Relaxed crystal structures

CsTmS2 (P63/mmc), relaxed in r2SCAN+rVV10:
{"group": "P6_3/mmc", "cell": {"a": 3.998, "c": 15.979}, "sites": [["Cs", "2c", "1/3", "2/3", 0.25], ["Tm", "2a", 0, 0, 0], ["S", "4f", "1/3", "2/3", 0.5905]]}

NaN3 (P63/mmc), relaxed in r2SCAN+rVV10:
{"group": "P6_3/mmc", "cell": {"a": 3.548, "c": 10.156}, "sites": [["Na", "2a", 0, 0, 0], ["N", "2c", "1/3", "2/3", 0.25], ["N", "4f", "1/3", "2/3", 0.1345]]}

NaI (P63/mmc), relaxed in r2SCAN+rVV10:
{"group": "P6_3/mmc", "cell": {"a": 4.493, "c": 14.956}, "sites": [["I", "2a", 0, 0, 0], ["I", "2c", "1/3", "2/3", 0.25], ["Na", "4f", "1/3", "2/3", 0.6235]]}

LiI (P63/mmc), relaxed in r2SCAN+rVV10:
{"group": "P6_3/mmc", "cell": {"a": 4.216, "c": 13.833}, "sites": [["I", "2a", 0, 0, 0], ["I", "2c", "1/3", "2/3", 0.25], ["Li", "4f", "1/3", "2/3", 0.6245]]}

KLiI2 (P63/mmc), relaxed in r2SCAN+rVV10:
{"group": "P6_3/mmc", "cell": {"a": 4.488, "c": 15.744}, "sites": [["Li", "2a", 0, 0, 0], ["K", "2c", "1/3", "2/3", 0.25], ["I", "4f", "1/3", "2/3", 0.6043]]}

LiInI2 (P63/mmc), relaxed in r2SCAN+rVV10:
{"group": "P6_3/mmc", "cell": {"a": 4.356, "c": 16.108}, "sites": [["Li", "2a", 0, 0, 0], ["In", "2c", "1/3", "2/3", 0.25], ["I", "4f", "1/3", "2/3", 0.6032]]}

LiInI2 (R-3m), relaxed in r2SCAN+rVV10:
{"group": "R-3m", "cell": {"a": 4.408, "c": 23.825}, "sites": [["In", "3a", 0, 0, 0], ["Li", "3b", 0, 0, 0.5], ["I", "6c", 0, 0, 0.2358]]}

TlBr (P63/mmc), relaxed in r2SCAN+rVV10:
{"group": "P6_3/mmc", "cell": {"a": 4.566, "c": 15.942}, "sites": [["Br", "2a", 0, 0, 0], ["Br", "2c", "1/3", "2/3", 0.25], ["Tl", "4f", "1/3", "2/3", 0.6244]]}

TlI (P63/mmc), relaxed in r2SCAN+rVV10:
{"group": "P6_3/mmc", "cell": {"a": 4.839, "c": 16.675}, "sites": [["I", "2a", 0, 0, 0], ["I", "2c", "1/3", "2/3", 0.25], ["Tl", "4f", "1/3", "2/3", 0.6243]]}

Tl2IBr (P63/mmc), relaxed in r2SCAN+rVV10:
{"group": "P6_3/mmc", "cell": {"a": 4.728, "c": 16.127}, "sites": [["Br", "2a", 0, 0, 0], ["I", "2c", "1/3", "2/3", 0.25], ["Tl", "4f", "1/3", "2/3", 0.6158]]}

LiTlI2 (P63/mmc), relaxed in r2SCAN+rVV10:
{"group": "P6_3/mmc", "cell": {"a": 4.399, "c": 16.058}, "sites": [["Li", "2a", 0, 0, 0], ["Tl", "2c", "1/3", "2/3", 0.25], ["I", "4f", "1/3", "2/3", 0.6027]]}

Tl2IBr (P63/mmc), relaxed in r2SCAN:
{"group": "P6_3/mmc", "cell": {"a": 4.797, "c": 16.227}, "sites": [["Br", "2a", 0, 0, 0], ["I", "2c", "1/3", "2/3", 0.25], ["Tl", "4f", "1/3", "2/3", 0.6159]]}
